Relaxed structures from a DFT study of these cases:
- Si2H6 adsorbed on Si(110), with one H on each top Si atom
- the reaction Si-H* + Si2H6 → Si-SiH3* + SiH4 on Si(110), with one H on each top Si atom
- the reaction Si2H6 → SiH2(SiH3)* + H* (opening one of the surface's Si-Si bonds) on Si(110), with one H on each top Si atom
- the reaction Si-H* + Si2H6 → Si-SiH2(SiH3)* + H2 on Si(110), with one H on each top Si atom

They can include metastable forms and reference structures, such as a clean host or a free molecule. Learned potentials proposed many of the starting structures, and made any amorphous part.

A slab (H30Si62), relaxed in r2SCAN+rVV10 with the first 24 atoms held:
92
Lattice="11.531 0 0 0 10.8715 0 0 0 30" pbc="T T F"
H 0 0.874 6
H 3.844 0.874 6
H 7.687 0.874 6
H 1.922 3.203 6
H 5.766 3.203 6
H 9.609 3.203 6
H 0 6.31 6
H 3.844 6.31 6
H 7.687 6.31 6
H 1.922 8.639 6
H 5.766 8.639 6
H 9.609 8.639 6
Si 0 0 7.214
Si 3.844 0 7.214
Si 7.687 0 7.214
Si 1.922 4.077 7.214
Si 5.766 4.077 7.214
Si 9.609 4.077 7.214
Si 0 5.436 7.214
Si 3.844 5.436 7.214
Si 7.687 5.436 7.214
Si 1.922 9.513 7.214
Si 5.766 9.513 7.214
Si 9.609 9.513 7.214
Si 0 1.36 9.128
Si 3.844 1.36 9.129
Si 7.687 1.36 9.129
Si 1.922 2.718 9.129
Si 5.765 2.718 9.13
Si 9.609 2.718 9.128
Si 0 6.795 9.13
Si 3.844 6.795 9.128
Si 7.687 6.795 9.128
Si 1.922 8.154 9.128
Si 5.765 8.153 9.127
Si 9.609 8.154 9.13
Si 0 0.001 11.047
Si 3.845 0.003 11.049
Si 7.686 0.003 11.05
Si 1.922 4.075 11.049
Si 9.609 4.075 11.047
Si 0 5.434 11.048
Si 3.843 5.434 11.045
Si 7.687 5.433 11.045
Si 1.922 9.515 11.045
Si 5.765 9.515 11.042
Si 9.609 9.516 11.048
Si 5.764 4.075 11.052
Si 0 1.359 12.968
Si 3.846 1.354 12.977
Si 7.684 1.36 12.973
Si 1.924 2.716 12.971
Si 5.763 2.724 12.981
Si 9.609 2.716 12.967
Si 0 6.795 12.966
Si 3.842 6.797 12.961
Si 7.688 6.795 12.96
Si 1.921 8.156 12.962
Si 5.766 8.153 12.956
Si 9.609 8.155 12.966
Si 1.923 4.088 14.879
Si 5.765 4.101 14.892
Si 9.61 4.086 14.875
Si 0 5.429 14.878
Si 3.839 5.439 14.877
Si 7.695 5.435 14.873
Si 1.916 9.515 14.877
Si 5.768 9.511 14.871
Si 9.609 9.519 14.879
Si 3.844 10.852 14.889
Si 7.686 10.86 14.882
Si 11.53 10.863 14.878
H 0.001 0.864 16.091
H 3.85 0.861 16.097
H 7.68 0.859 16.098
H 1.927 3.217 16.094
H 5.764 3.23 16.107
H 9.607 3.214 16.09
H 3.817 6.33 16.078
H 7.719 6.322 16.075
H 11.53 6.301 16.091
H 1.898 8.626 16.078
H 5.784 8.605 16.061
H 9.61 8.645 16.092
H 5.945 6.38 17.787
H 3.682 9.365 17.778
H 5.896 9.936 18.547
Si 4.688 9.123 18.843
Si 5.216 6.85 18.991
H 3.975 6.046 19.137
H 4.116 9.581 20.136
H 6.074 6.615 20.181

A slab (H30Si62), relaxed in r2SCAN+rVV10 with the first 24 atoms held:
92
Lattice="11.531 0 0 0 10.8715 0 0 0 30" pbc="T T F"
H 0 0.874 6
H 3.844 0.874 6
H 7.687 0.874 6
H 1.922 3.203 6
H 5.766 3.203 6
H 9.609 3.203 6
H 0 6.31 6
H 3.844 6.31 6
H 7.687 6.31 6
H 1.922 8.639 6
H 5.766 8.639 6
H 9.609 8.639 6
Si 0 0 7.214
Si 3.844 0 7.214
Si 7.687 0 7.214
Si 1.922 4.077 7.214
Si 5.766 4.077 7.214
Si 9.609 4.077 7.214
Si 0 5.436 7.214
Si 3.844 5.436 7.214
Si 7.687 5.436 7.214
Si 1.922 9.513 7.214
Si 5.766 9.513 7.214
Si 9.609 9.513 7.214
Si 0 1.359 9.129
Si 3.844 1.359 9.129
Si 7.687 1.36 9.127
Si 1.922 2.718 9.129
Si 5.765 2.718 9.128
Si 9.609 2.718 9.129
Si 0 6.795 9.129
Si 3.844 6.795 9.129
Si 7.687 6.795 9.13
Si 1.922 8.154 9.129
Si 5.765 8.153 9.129
Si 9.609 8.153 9.128
Si 0 0 11.047
Si 3.843 -0.001 11.047
Si 1.922 4.078 11.048
Si 5.766 4.078 11.046
Si 9.609 4.077 11.049
Si 0 5.436 11.048
Si 3.844 5.437 11.048
Si 1.921 9.512 11.048
Si 5.765 9.512 11.049
Si 9.609 9.512 11.046
Si 7.687 10.87 11.043
Si 7.687 5.437 11.05
Si 0 1.358 12.967
Si 3.843 1.359 12.966
Si 7.688 1.358 12.961
Si 1.921 2.718 12.967
Si 5.766 2.717 12.965
Si 9.609 2.718 12.968
Si -0.001 6.794 12.969
Si 3.844 6.797 12.968
Si 7.687 6.794 12.973
Si 1.921 8.154 12.969
Si 5.766 8.157 12.972
Si 9.609 8.155 12.966
Si 1.921 4.085 14.878
Si 5.763 4.083 14.875
Si 9.608 4.08 14.882
Si 3.843 5.428 14.877
Si 7.686 5.424 14.885
Si 11.529 5.426 14.879
Si 1.922 9.522 14.879
Si 5.763 9.524 14.885
Si 9.614 9.519 14.88
Si 0.001 10.866 14.88
Si 3.842 10.868 14.879
Si 7.69 10.859 14.869
H 0.004 0.872 16.09
H 3.837 0.875 16.089
H 7.696 0.891 16.064
H 1.923 3.211 16.092
H 5.753 3.203 16.083
H 9.612 3.201 16.091
H 3.845 6.299 16.091
H 7.685 6.298 16.098
H 11.529 6.299 16.093
H 1.923 8.649 16.093
H 5.763 8.647 16.096
H 9.615 8.631 16.081
H 7.687 9.498 17.999
H 9.63 0.046 18.068
H 5.686 1.348 18.056
H 7.619 2.784 18.155
Si 8.343 10.605 18.742
Si 6.949 1.62 18.79
H 8.64 10.13 20.118
H 6.607 1.984 20.19

A slab (H30Si62), relaxed in r2SCAN+rVV10 with the first 24 atoms held:
92
Lattice="11.531 0 0 0 10.8715 0 0 0 30" pbc="T T F"
H 0 0.874 6
H 3.844 0.874 6
H 7.687 0.874 6
H 1.922 3.203 6
H 5.766 3.203 6
H 9.609 3.203 6
H 0 6.31 6
H 3.844 6.31 6
H 7.687 6.31 6
H 1.922 8.639 6
H 5.766 8.639 6
H 9.609 8.639 6
Si 0 0 7.214
Si 3.844 0 7.214
Si 7.687 0 7.214
Si 1.922 4.077 7.214
Si 5.766 4.077 7.214
Si 9.609 4.077 7.214
Si 0 5.436 7.214
Si 3.844 5.436 7.214
Si 7.687 5.436 7.214
Si 1.922 9.513 7.214
Si 5.766 9.513 7.214
Si 9.609 9.513 7.214
Si 0 1.359 9.129
Si 3.843 1.359 9.129
Si 7.688 1.359 9.13
Si 1.922 2.717 9.129
Si 5.766 2.717 9.126
Si 9.609 2.718 9.13
Si 0 6.795 9.128
Si 3.844 6.796 9.128
Si 7.688 6.796 9.127
Si 1.921 8.154 9.129
Si 5.766 8.155 9.13
Si 9.609 8.154 9.129
Si 3.843 -0.001 11.048
Si 11.53 0.001 11.049
Si 1.923 4.076 11.048
Si 5.765 4.076 11.043
Si 9.61 4.076 11.05
Si 0 5.435 11.047
Si 3.844 5.436 11.046
Si 7.688 5.434 11.042
Si 1.921 9.513 11.048
Si 5.766 9.514 11.05
Si 9.609 9.513 11.048
Si 7.688 0.002 11.051
Si -0.001 1.361 12.97
Si 3.845 1.356 12.968
Si 7.689 1.361 12.973
Si 1.923 2.716 12.968
Si 5.765 2.718 12.961
Si 9.609 2.724 12.976
Si 0 6.795 12.965
Si 3.844 6.794 12.966
Si 7.687 6.793 12.96
Si 1.922 8.154 12.967
Si 5.766 8.154 12.97
Si 9.609 8.153 12.968
Si 1.921 4.084 14.877
Si 5.758 4.079 14.873
Si 9.611 4.092 14.891
Si 0.004 5.433 14.878
Si 3.841 5.428 14.877
Si 7.68 5.423 14.867
Si 1.924 9.519 14.879
Si 5.77 9.518 14.884
Si 9.61 9.521 14.879
Si 0.002 10.862 14.878
Si 3.847 10.86 14.881
Si 7.689 10.866 14.886
H 0.004 0.862 16.093
H 3.846 0.863 16.093
H 7.689 0.869 16.099
H 1.92 3.213 16.092
H 5.753 3.189 16.071
H 9.611 3.215 16.101
H 0.021 6.316 16.084
H 3.841 6.303 16.088
H 7.665 6.325 16.062
H 1.921 8.646 16.092
H 5.777 8.641 16.097
H 9.613 8.643 16.089
H 5.822 5.386 17.935
H 9.705 6.323 17.874
H 7.529 3.698 18.128
H 8.053 7.93 18.587
Si 6.978 4.93 18.749
Si 8.631 6.589 18.864
H 6.484 4.592 20.108
H 9.244 6.609 20.218

A slab (H30Si62), relaxed in r2SCAN+rVV10 with the first 24 atoms held:
92
Lattice="11.531 0 0 0 10.8715 0 0 0 30" pbc="T T F"
H 0 0.874 6
H 3.844 0.874 6
H 7.687 0.874 6
H 1.922 3.203 6
H 5.766 3.203 6
H 9.609 3.203 6
H 0 6.31 6
H 3.844 6.31 6
H 7.687 6.31 6
H 1.922 8.639 6
H 5.766 8.639 6
H 9.609 8.639 6
Si 0 0 7.214
Si 3.844 0 7.214
Si 7.687 0 7.214
Si 1.922 4.077 7.214
Si 5.766 4.077 7.214
Si 9.609 4.077 7.214
Si 0 5.436 7.214
Si 3.844 5.436 7.214
Si 7.687 5.436 7.214
Si 1.922 9.513 7.214
Si 5.766 9.513 7.214
Si 9.609 9.513 7.214
Si 0 1.36 9.128
Si 3.844 1.36 9.129
Si 7.687 1.359 9.13
Si 1.922 2.717 9.128
Si 5.766 2.718 9.13
Si 9.609 2.717 9.129
Si 0 6.795 9.13
Si 3.844 6.795 9.128
Si 7.687 6.795 9.127
Si 1.922 8.154 9.13
Si 5.765 8.154 9.127
Si 9.609 8.154 9.128
Si 0 0.002 11.047
Si 1.922 4.075 11.047
Si 9.608 4.073 11.05
Si -0.001 5.433 11.048
Si 3.844 5.433 11.044
Si 7.687 5.433 11.043
Si 1.922 9.516 11.048
Si 5.765 9.516 11.043
Si 9.609 9.516 11.044
Si 3.845 0.004 11.05
Si 7.686 0.003 11.052
Si 5.766 4.074 11.053
Si -0.001 1.36 12.968
Si 3.847 1.362 12.973
Si 7.684 1.353 12.983
Si 1.922 2.717 12.967
Si 5.768 2.725 12.984
Si 9.606 2.715 12.973
Si 0 6.795 12.966
Si 3.842 6.795 12.959
Si 7.688 6.797 12.956
Si 1.921 8.155 12.966
Si 5.764 8.152 12.956
Si 9.61 8.155 12.96
Si 1.92 4.086 14.875
Si 5.766 4.105 14.895
Si 9.608 4.089 14.88
Si -0.001 5.429 14.878
Si 3.835 5.437 14.874
Si 7.693 5.442 14.873
Si 1.921 9.52 14.878
Si 5.759 9.508 14.873
Si 9.616 9.512 14.875
Si 7.686 10.845 14.894
Si 0 10.863 14.876
Si 3.844 10.86 14.88
H 7.683 0.848 16.108
H 3.85 0.857 16.097
H 11.528 0.863 16.091
H 1.924 3.215 16.09
H 5.769 3.233 16.109
H 9.602 3.22 16.097
H 0.002 6.303 16.091
H 3.809 6.327 16.073
H 7.719 6.344 16.066
H 1.919 8.646 16.092
H 5.735 8.604 16.065
H 9.642 8.622 16.074
H 5.608 6.033 17.763
H 7.84 9.06 17.762
H 5.71 9.499 18.807
H 7.717 5.609 18.855
Si 6.468 6.411 18.913
Si 6.958 8.698 18.9
H 5.747 6.074 20.167
H 7.655 9.055 20.163

A slab (H30Si62), relaxed in r2SCAN+rVV10 with the first 24 atoms held:
92
Lattice="11.531 0 0 0 10.8715 0 0 0 30" pbc="T T F"
H 0 0.874 6
H 3.844 0.874 6
H 7.687 0.874 6
H 1.922 3.203 6
H 5.766 3.203 6
H 9.609 3.203 6
H 0 6.31 6
H 3.844 6.31 6
H 7.687 6.31 6
H 1.922 8.639 6
H 5.766 8.639 6
H 9.609 8.639 6
Si 0 0 7.214
Si 3.844 0 7.214
Si 7.687 0 7.214
Si 1.922 4.077 7.214
Si 5.766 4.077 7.214
Si 9.609 4.077 7.214
Si 0 5.436 7.214
Si 3.844 5.436 7.214
Si 7.687 5.436 7.214
Si 1.922 9.513 7.214
Si 5.766 9.513 7.214
Si 9.609 9.513 7.214
Si 0 1.359 9.128
Si 3.844 1.359 9.129
Si 7.687 1.359 9.129
Si 1.922 2.717 9.127
Si 5.765 2.718 9.129
Si 9.609 2.717 9.129
Si 0 6.796 9.129
Si 3.844 6.795 9.128
Si 7.687 6.795 9.127
Si 1.922 8.154 9.129
Si 5.765 8.154 9.129
Si 9.609 8.154 9.128
Si 3.845 0.001 11.05
Si 7.686 0.001 11.05
Si 1.922 4.077 11.044
Si 5.766 4.077 11.048
Si 9.609 4.077 11.048
Si 0 5.436 11.047
Si 3.844 5.435 11.047
Si 7.688 5.436 11.045
Si 1.923 9.513 11.049
Si 5.764 9.512 11.049
Si 9.608 9.514 11.047
Si 0 10.87 11.047
Si 0 1.356 12.966
Si 3.845 1.361 12.97
Si 7.686 1.359 12.971
Si 1.92 2.716 12.96
Si 5.766 2.724 12.972
Si 9.61 2.716 12.967
Si 0 6.796 12.967
Si 3.843 6.79 12.97
Si 7.688 6.797 12.962
Si 1.923 8.154 12.97
Si 5.764 8.152 12.969
Si 9.61 8.156 12.966
Si 1.914 4.077 14.872
Si 5.772 4.094 14.885
Si 9.61 4.084 14.875
Si -0.001 5.428 14.876
Si 3.836 5.42 14.882
Si 7.695 5.434 14.872
Si 1.923 9.521 14.881
Si 5.764 9.52 14.88
Si 9.609 9.521 14.879
Si 0 10.863 14.879
Si 3.844 10.866 14.882
Si 7.686 10.862 14.881
H 0 0.866 16.091
H 3.846 0.87 16.095
H 7.685 0.864 16.095
H 1.897 3.192 16.075
H 5.789 3.21 16.091
H 9.607 3.215 16.091
H 0.003 6.298 16.092
H 3.815 6.308 16.085
H 7.714 6.317 16.078
H 1.925 8.647 16.094
H 5.761 8.643 16.092
H 9.609 8.645 16.091
H 3.654 3.695 17.799
H 5.952 6.607 17.779
H 3.82 7.202 18.745
Si 5.026 6.349 18.911
Si 4.428 4.092 19.003
H 5.642 3.239 19.089
H 3.588 3.844 20.203
H 5.71 6.734 20.174

A slab (H30Si62), relaxed in r2SCAN+rVV10 with the first 24 atoms held:
92
Lattice="11.531 0 0 0 10.8715 0 0 0 30" pbc="T T F"
H 0 0.874 6
H 3.844 0.874 6
H 7.687 0.874 6
H 1.922 3.203 6
H 5.766 3.203 6
H 9.609 3.203 6
H 0 6.31 6
H 3.844 6.31 6
H 7.687 6.31 6
H 1.922 8.639 6
H 5.766 8.639 6
H 9.609 8.639 6
Si 0 0 7.214
Si 3.844 0 7.214
Si 7.687 0 7.214
Si 1.922 4.077 7.214
Si 5.766 4.077 7.214
Si 9.609 4.077 7.214
Si 0 5.436 7.214
Si 3.844 5.436 7.214
Si 7.687 5.436 7.214
Si 1.922 9.513 7.214
Si 5.766 9.513 7.214
Si 9.609 9.513 7.214
Si 0 1.358 9.129
Si 3.844 1.359 9.129
Si 7.687 1.359 9.129
Si 1.922 2.717 9.129
Si 5.765 2.718 9.129
Si 9.609 2.716 9.126
Si 0 6.796 9.128
Si 3.844 6.796 9.129
Si 7.687 6.796 9.129
Si 1.922 8.154 9.129
Si 5.765 8.154 9.129
Si 9.609 8.154 9.129
Si 3.844 0 11.049
Si 7.687 -0.001 11.048
Si 1.922 4.078 11.047
Si 5.765 4.078 11.047
Si 9.609 4.079 11.04
Si 0 5.437 11.046
Si 3.843 5.437 11.049
Si 7.687 5.437 11.047
Si 1.922 9.512 11.049
Si 5.766 9.512 11.049
Si 0 10.87 11.049
Si 9.609 9.511 11.05
Si 0 1.36 12.967
Si 3.844 1.361 12.968
Si 7.687 1.36 12.965
Si 1.921 2.72 12.967
Si 5.766 2.72 12.967
Si 9.609 2.718 12.955
Si -0.001 6.792 12.969
Si 3.843 6.796 12.97
Si 7.688 6.791 12.971
Si 1.92 8.154 12.97
Si 5.767 8.153 12.97
Si 9.609 8.153 12.972
Si 1.924 4.084 14.881
Si 5.764 4.082 14.882
Si 9.61 4.08 14.866
Si 0 5.424 14.882
Si 3.844 5.428 14.88
Si 7.688 5.422 14.885
Si 1.92 9.524 14.88
Si 5.766 9.524 14.879
Si 9.608 9.524 14.882
Si 3.843 10.865 14.879
Si 7.687 10.868 14.878
Si 11.529 10.868 14.881
H 3.844 0.867 16.092
H 7.686 0.875 16.089
H 11.528 0.873 16.093
H 1.931 3.201 16.087
H 5.756 3.2 16.088
H 9.614 3.172 16.054
H 3.845 6.301 16.094
H 7.697 6.304 16.092
H 11.523 6.309 16.087
H 1.919 8.651 16.094
H 5.768 8.651 16.093
H 9.608 8.652 16.096
H 0.012 4.028 17.845
H 7.744 4.114 17.859
H 8.686 1.978 18.47
Si 8.58 3.406 18.862
Si 10.705 4.372 19.022
H 10.597 5.851 19.11
H 7.897 3.487 20.179
H 11.389 3.875 20.243

A slab (H26Si61), relaxed in r2SCAN+rVV10 with the first 24 atoms held:
87
Lattice="11.531 0 0 0 10.8715 0 0 0 30" pbc="T T F"
H 0 0.874 6
H 3.844 0.874 6
H 7.687 0.874 6
H 1.922 3.203 6
H 5.766 3.203 6
H 9.609 3.203 6
H 0 6.31 6
H 3.844 6.31 6
H 7.687 6.31 6
H 1.922 8.639 6
H 5.766 8.639 6
H 9.609 8.639 6
Si 0 0 7.214
Si 3.844 0 7.214
Si 7.687 0 7.214
Si 1.922 4.077 7.214
Si 5.766 4.077 7.214
Si 9.609 4.077 7.214
Si 0 5.436 7.214
Si 3.844 5.436 7.214
Si 7.687 5.436 7.214
Si 1.922 9.513 7.214
Si 5.766 9.513 7.214
Si 9.609 9.513 7.214
Si -0.001 1.36 9.127
Si 3.847 1.357 9.128
Si 7.687 1.357 9.128
Si 1.924 2.719 9.127
Si 5.766 2.717 9.128
Si 9.609 2.717 9.128
Si 0.001 6.797 9.126
Si 3.843 6.796 9.127
Si 7.685 6.796 9.128
Si 1.923 8.154 9.128
Si 5.767 8.156 9.138
Si 9.608 8.153 9.126
Si 1.923 4.082 11.043
Si 5.764 4.081 11.045
Si 9.613 4.084 11.042
Si 0.003 5.441 11.044
Si 3.845 5.442 11.047
Si 7.687 5.438 11.046
Si 1.922 9.51 11.048
Si 9.608 9.507 11.044
Si 3.847 10.866 11.047
Si 7.688 10.869 11.046
Si 11.53 10.865 11.042
Si 5.767 9.504 11.073
Si 7.693 1.375 12.949
Si 3.844 1.363 12.957
Si 11.529 1.352 12.958
Si 1.916 2.711 12.952
Si 5.764 2.722 12.96
Si 9.616 2.723 12.957
Si 0.002 6.794 12.97
Si 3.842 6.791 12.975
Si 7.692 6.787 12.972
Si 5.771 8.142 13.008
Si 1.924 8.154 12.972
Si 9.612 8.152 12.967
Si 3.854 0.003 14.867
Si 7.693 0.015 14.855
Si 1.906 4.061 14.865
Si 5.757 4.079 14.88
Si 9.609 4.075 14.877
Si 3.821 5.401 14.869
Si 7.686 5.412 14.877
Si 11.528 5.421 14.876
Si 1.933 9.527 14.878
Si 5.779 9.533 14.916
Si 9.609 9.529 14.87
Si 0.005 10.865 14.873
H 0.002 0.871 16.083
H 3.847 0.875 16.081
H 7.697 0.879 16.076
H 1.906 3.188 16.079
H 5.761 3.199 16.088
H 9.614 3.195 16.086
H 0.006 6.291 16.092
H 3.777 6.262 16.086
H 7.694 6.287 16.09
H 1.942 8.656 16.094
H 9.61 8.658 16.084
Si 5.93 8.675 17.099
H 5.123 7.463 17.378
H 7.348 8.402 17.443
H 5.446 9.779 17.972

A slab (H26Si61), relaxed in r2SCAN+rVV10 with the first 24 atoms held:
87
Lattice="11.531 0 0 0 10.8715 0 0 0 30" pbc="T T F"
H 0 0.874 6
H 3.844 0.874 6
H 7.687 0.874 6
H 1.922 3.203 6
H 5.766 3.203 6
H 9.609 3.203 6
H 0 6.31 6
H 3.844 6.31 6
H 7.687 6.31 6
H 1.922 8.639 6
H 5.766 8.639 6
H 9.609 8.639 6
Si 0 0 7.214
Si 3.844 0 7.214
Si 7.687 0 7.214
Si 1.922 4.077 7.214
Si 5.766 4.077 7.214
Si 9.609 4.077 7.214
Si 0 5.436 7.214
Si 3.844 5.436 7.214
Si 7.687 5.436 7.214
Si 1.922 9.513 7.214
Si 5.766 9.513 7.214
Si 9.609 9.513 7.214
Si 0 1.359 9.128
Si 3.846 1.358 9.128
Si 7.685 1.357 9.129
Si 1.923 2.717 9.128
Si 5.766 2.718 9.129
Si 9.608 2.717 9.127
Si -0.001 6.798 9.126
Si 3.845 6.796 9.127
Si 7.686 6.797 9.127
Si 1.924 8.153 9.126
Si 5.765 8.157 9.138
Si 9.608 8.154 9.128
Si 3.846 -0.001 11.048
Si 1.918 4.083 11.042
Si 5.766 4.081 11.046
Si 9.609 4.08 11.042
Si 3.844 5.438 11.045
Si 7.686 5.44 11.045
Si 11.529 5.441 11.044
Si 1.925 9.51 11.044
Si 9.608 9.512 11.048
Si 0.002 10.865 11.041
Si 7.684 10.868 11.049
Si 5.765 9.506 11.072
Si 9.616 2.708 12.95
Si 0.003 1.352 12.957
Si 3.84 1.376 12.954
Si 7.687 1.363 12.96
Si 1.915 2.723 12.957
Si 5.768 2.727 12.967
Si 3.839 6.79 12.97
Si 7.69 6.79 12.972
Si 11.53 6.795 12.967
Si 5.762 8.143 13.005
Si 1.92 8.154 12.965
Si 9.608 8.155 12.97
Si 3.84 0.011 14.855
Si 7.676 -0.001 14.869
Si 1.921 4.077 14.875
Si 5.774 4.089 14.885
Si 9.627 4.06 14.862
Si 0.003 5.422 14.874
Si 3.842 5.419 14.877
Si 7.716 5.405 14.867
Si 1.923 9.529 14.869
Si 5.753 9.526 14.915
Si 9.6 9.528 14.878
Si 11.527 10.865 14.873
H 0 0.872 16.083
H 3.837 0.873 16.079
H 7.677 0.87 16.084
H 1.918 3.198 16.084
H 5.77 3.209 16.094
H 9.626 3.187 16.075
H 3.82 6.298 16.086
H 7.776 6.27 16.08
H 11.522 6.29 16.091
H 1.921 8.654 16.081
H 9.595 8.655 16.093
Si 5.598 8.621 17.083
H 6.189 7.277 17.275
H 4.17 8.572 17.489
H 6.301 9.582 17.975

A slab (H26Si61), relaxed in r2SCAN+rVV10 with the first 24 atoms held:
87
Lattice="11.531 0 0 0 10.8715 0 0 0 30" pbc="T T F"
H 0 0.874 6
H 3.844 0.874 6
H 7.687 0.874 6
H 1.922 3.203 6
H 5.766 3.203 6
H 9.609 3.203 6
H 0 6.31 6
H 3.844 6.31 6
H 7.687 6.31 6
H 1.922 8.639 6
H 5.766 8.639 6
H 9.609 8.639 6
Si 0 0 7.214
Si 3.844 0 7.214
Si 7.687 0 7.214
Si 1.922 4.077 7.214
Si 5.766 4.077 7.214
Si 9.609 4.077 7.214
Si 0 5.436 7.214
Si 3.844 5.436 7.214
Si 7.687 5.436 7.214
Si 1.922 9.513 7.214
Si 5.766 9.513 7.214
Si 9.609 9.513 7.214
Si 3.844 1.359 9.128
Si 7.689 1.358 9.129
Si 11.529 1.357 9.129
Si 1.92 2.717 9.127
Si 5.766 2.717 9.128
Si 9.609 2.718 9.129
Si -0.001 6.798 9.127
Si 3.843 6.798 9.126
Si 7.689 6.796 9.128
Si 1.921 8.154 9.128
Si 5.767 8.153 9.126
Si 9.609 8.157 9.138
Si 1.922 4.081 11.042
Si 5.762 4.084 11.043
Si 9.61 4.081 11.045
Si -0.001 5.441 11.045
Si 3.841 5.441 11.044
Si 7.688 5.438 11.046
Si 1.921 9.511 11.048
Si 5.769 9.51 11.045
Si 3.846 10.866 11.042
Si 7.689 10.87 11.048
Si 11.529 10.867 11.048
Si 9.609 9.505 11.073
Si 0.001 1.363 12.958
Si 3.846 1.353 12.957
Si 7.683 1.376 12.952
Si 1.929 2.71 12.95
Si 5.759 2.724 12.958
Si 9.612 2.724 12.964
Si 0.003 6.79 12.973
Si 3.843 6.795 12.968
Si 7.683 6.789 12.972
Si 9.606 8.143 13.008
Si 1.92 8.155 12.971
Si 5.765 8.154 12.967
Si 7.684 0.013 14.855
Si 11.522 0.002 14.868
Si 1.939 4.061 14.864
Si 5.765 4.077 14.877
Si 9.618 4.083 14.882
Si 0.025 5.403 14.868
Si 3.847 5.422 14.875
Si 7.688 5.415 14.877
Si 1.913 9.528 14.878
Si 5.767 9.529 14.87
Si 9.598 9.53 14.916
Si 3.841 10.866 14.873
H 3.844 0.872 16.083
H 7.679 0.876 16.078
H 11.524 0.874 16.083
H 1.939 3.187 16.077
H 5.76 3.198 16.086
H 9.614 3.203 16.091
H 0.073 6.267 16.082
H 3.835 6.291 16.092
H 7.677 6.292 16.089
H 1.907 8.656 16.093
H 5.766 8.655 16.082
Si 9.443 8.662 17.096
H 10.19 7.408 17.355
H 8.017 8.451 17.452
H 9.986 9.731 17.977

A slab (H26Si61), relaxed in r2SCAN+rVV10 with the first 24 atoms held:
87
Lattice="11.531 0 0 0 10.8715 0 0 0 30" pbc="T T F"
H 0 0.874 6
H 3.844 0.874 6
H 7.687 0.874 6
H 1.922 3.203 6
H 5.766 3.203 6
H 9.609 3.203 6
H 0 6.31 6
H 3.844 6.31 6
H 7.687 6.31 6
H 1.922 8.639 6
H 5.766 8.639 6
H 9.609 8.639 6
Si 0 0 7.214
Si 3.844 0 7.214
Si 7.687 0 7.214
Si 1.922 4.077 7.214
Si 5.766 4.077 7.214
Si 9.609 4.077 7.214
Si 0 5.436 7.214
Si 3.844 5.436 7.214
Si 7.687 5.436 7.214
Si 1.922 9.513 7.214
Si 5.766 9.513 7.214
Si 9.609 9.513 7.214
Si 3.844 1.359 9.127
Si 7.689 1.357 9.129
Si 11.529 1.358 9.129
Si 1.921 2.717 9.128
Si 5.767 2.717 9.127
Si 9.609 2.718 9.129
Si 3.844 6.798 9.126
Si 7.688 6.797 9.127
Si 11.529 6.796 9.127
Si 1.92 8.153 9.126
Si 5.767 8.155 9.128
Si 9.609 8.157 9.137
Si 11.528 -0.001 11.049
Si 1.925 4.083 11.042
Si 5.765 4.08 11.042
Si 9.608 4.081 11.046
Si 0 5.438 11.045
Si 3.845 5.44 11.044
Si 7.688 5.44 11.045
Si 1.918 9.51 11.044
Si 5.766 9.512 11.048
Si 3.841 10.865 11.041
Si 7.69 10.868 11.049
Si 9.609 9.506 11.071
Si 5.758 2.708 12.95
Si 0.003 1.376 12.954
Si 3.84 1.352 12.957
Si 7.687 1.363 12.961
Si 1.927 2.722 12.957
Si 9.606 2.728 12.968
Si 0.004 6.79 12.97
Si 3.844 6.795 12.967
Si 7.683 6.791 12.971
Si 9.612 8.143 13.004
Si 1.923 8.154 12.965
Si 5.766 8.155 12.97
Si 0.002 0.011 14.856
Si 1.922 4.077 14.874
Si 5.747 4.059 14.861
Si 9.6 4.091 14.887
Si 0.003 5.419 14.876
Si 3.841 5.421 14.874
Si 7.657 5.406 14.867
Si 1.92 9.528 14.87
Si 5.773 9.527 14.878
Si 9.62 9.525 14.915
Si 3.846 10.865 14.873
Si 7.697 10.87 14.869
H 0.004 0.872 16.08
H 3.842 0.872 16.083
H 7.696 0.869 16.085
H 1.926 3.199 16.084
H 5.748 3.187 16.076
H 9.604 3.211 16.095
H 0.029 6.3 16.085
H 3.853 6.289 16.091
H 7.594 6.271 16.08
H 1.92 8.653 16.081
H 5.779 8.654 16.093
Si 9.77 8.61 17.08
H 9.233 7.24 17.249
H 11.192 8.616 17.51
H 9.012 9.53 17.97
